Relaxed structures: Fr2CuF5

In Fr2CuF5, every F atom was replaced by Cl or Br. Each began in the structure of Fr2CuF5, and the atoms and the lattice relaxed within its symmetry.

Fr2CuF5 (P4/mmm), spin-polarized, relaxed in HSE06:
{"group": "P4/mmm", "cell": {"a": 6.791, "c": 3.995}, "sites": [["Cu", "1a", 0, 0, 0], ["F", "1b", 0, 0, 0.5], ["F", "4j", 0.195, 0.195, 0], ["Fr", "2e", 0, 0.5, 0.5]]}

Fr2CuCl5 (P4/mmm), spin-polarized, relaxed in HSE06:
{"group": "P4/mmm", "cell": {"a": 7.396, "c": 5.207}, "sites": [["Cl", "1b", 0, 0, 0.5], ["Cl", "4j", 0.2178, 0.2178, 0], ["Cu", "1a", 0, 0, 0], ["Fr", "2e", 0, 0.5, 0.5]]}

Fr2CuBr5 (P4/mmm), relaxed in HSE06 (doubtful: it relaxed to a cell whose proportions differ from the given one's by over 8%):
{"group": "P4/mmm", "cell": {"a": 7.392, "c": 6.02}, "sites": [["Br", "1b", 0, 0, 0.5], ["Br", "4j", 0.2255, 0.2255, 0], ["Cu", "1a", 0, 0, 0], ["Fr", "2e", 0, 0.5, 0.5]]}
